Relaxed surfaces of Zr3Ge (P42/n)

Miller indices refer to the conventional cell with roughly a = 11.1 Å, c = 5.5 Å. A slab's termination, or an adsorbate's site, needn't be the most stable one. Unless it was free, the lattice is the bulk crystal's, which may come from another functional.

A (001) slab with O added as an adsorbate (Ge16OZr48), relaxed in r2SCAN with the first 44 atoms held:
65
Lattice="11.1084 0 0 0 11.1084 0 0 0 26.2645" pbc="T T F"
Zr 6.988 8.06 6.533
Zr 9.675 8.603 6.533
Ge 8.792 5.985 6.577
Ge 7.871 10.678 6.577
Zr 0.329 6.413 7.734
Zr 5.225 10.249 7.734
Zr 10.335 0.351 7.81
Zr 6.328 5.204 7.81
Zr 3.662 7.237 7.838
Zr 1.892 9.426 7.838
Zr 7.265 1.746 8.169
Zr 9.398 3.808 8.169
Zr 3.082 1.134 9.035
Zr 2.472 4.42 9.035
Ge 6.091 7.874 9.037
Ge 10.572 8.788 9.037
Ge 0.579 2.37 9.18
Ge 4.975 3.184 9.18
Zr 8.631 6.761 9.316
Zr 8.032 9.902 9.316
Zr 1.598 7.413 10.321
Zr 3.956 9.249 10.321
Zr 5.891 0.716 10.504
Zr 9.291 1.577 10.529
Zr 7.371 3.977 10.529
Zr 10.772 4.839 10.504
Zr 4.781 5.932 10.45
Zr 0.773 10.731 10.45
Ge 3.217 0.474 11.691
Ge 2.337 5.08 11.691
Zr 6.796 8.05 11.817
Zr 9.867 8.613 11.817
Zr 1.241 2.496 11.947
Zr 4.313 3.059 11.947
Ge 8.771 6.028 12.073
Ge 7.892 10.635 12.073
Zr 3.737 7.131 13.235
Zr 1.817 9.532 13.235
Zr 10.335 0.377 13.314
Zr 6.328 5.177 13.314
Zr 0.336 6.27 13.261
Zr 5.218 10.393 13.261
Zr 7.152 1.859 13.444
Zr 9.511 3.695 13.444
Zr 3.075 1.208 14.438
Zr 2.469 4.344 14.452
Ge 6.135 7.914 14.572
Ge 10.533 8.739 14.571
Ge 0.523 2.313 14.745
Ge 5.015 3.217 14.743
Zr 8.648 6.67 14.736
Zr 8.042 9.946 14.776
Zr 1.698 7.31 15.589
Zr 3.84 9.373 15.601
Zr 7.43 3.919 15.926
Zr 4.78 5.909 15.948
Zr 0.815 10.745 15.95
Zr 9.21 1.568 16.013
Zr 10.768 4.709 16.043
Zr 5.934 0.821 16.068
O 7.827 0.075 16.463
Ge 3.267 0.466 17.177
Zr 1.434 2.509 17.243
Ge 2.291 5.145 17.183
Zr 4.116 3.118 17.256

A (001) slab with O added as an adsorbate (Ge16OZr48), relaxed in r2SCAN with the first 44 atoms held:
65
Lattice="11.1084 0 0 0 11.1084 0 0 0 26.2645" pbc="T T F"
Zr 6.988 8.06 6.533
Zr 9.675 8.603 6.533
Ge 8.792 5.985 6.577
Ge 7.871 10.678 6.577
Zr 0.329 6.413 7.734
Zr 5.225 10.249 7.734
Zr 10.335 0.351 7.81
Zr 6.328 5.204 7.81
Zr 3.662 7.237 7.838
Zr 1.892 9.426 7.838
Zr 7.265 1.746 8.169
Zr 9.398 3.808 8.169
Zr 3.082 1.134 9.035
Zr 2.472 4.42 9.035
Ge 6.091 7.874 9.037
Ge 10.572 8.788 9.037
Ge 0.579 2.37 9.18
Ge 4.975 3.184 9.18
Zr 8.631 6.761 9.316
Zr 8.032 9.902 9.316
Zr 1.598 7.413 10.321
Zr 3.956 9.249 10.321
Zr 5.891 0.716 10.504
Zr 9.291 1.577 10.529
Zr 7.371 3.977 10.529
Zr 10.772 4.839 10.504
Zr 4.781 5.932 10.45
Zr 0.773 10.731 10.45
Ge 3.217 0.474 11.691
Ge 2.337 5.08 11.691
Zr 6.796 8.05 11.817
Zr 9.867 8.613 11.817
Zr 1.241 2.496 11.947
Zr 4.313 3.059 11.947
Ge 8.771 6.028 12.073
Ge 7.892 10.635 12.073
Zr 3.737 7.131 13.235
Zr 1.817 9.532 13.235
Zr 10.335 0.377 13.314
Zr 6.328 5.177 13.314
Zr 0.336 6.27 13.261
Zr 5.218 10.393 13.261
Zr 7.152 1.859 13.444
Zr 9.511 3.695 13.444
Zr 3.053 1.205 14.442
Zr 2.488 4.351 14.451
Ge 6.134 7.926 14.588
Ge 10.54 8.748 14.582
Ge 0.543 2.343 14.678
Ge 5.017 3.234 14.713
Zr 8.636 6.693 14.732
Zr 8.022 9.986 14.718
Zr 1.714 7.268 15.62
Zr 3.84 9.367 15.606
Zr 7.421 3.926 15.945
Zr 5.889 0.887 16.031
Zr 10.759 4.733 16.023
Zr 4.775 5.913 15.958
Zr 0.73 10.72 16.038
Zr 9.32 1.62 16.078
Ge 3.254 0.493 17.159
Zr 4.172 3.095 17.222
Ge 2.26 5.05 17.214
Zr 1.263 2.365 17.277
O 10.827 0.971 17.352
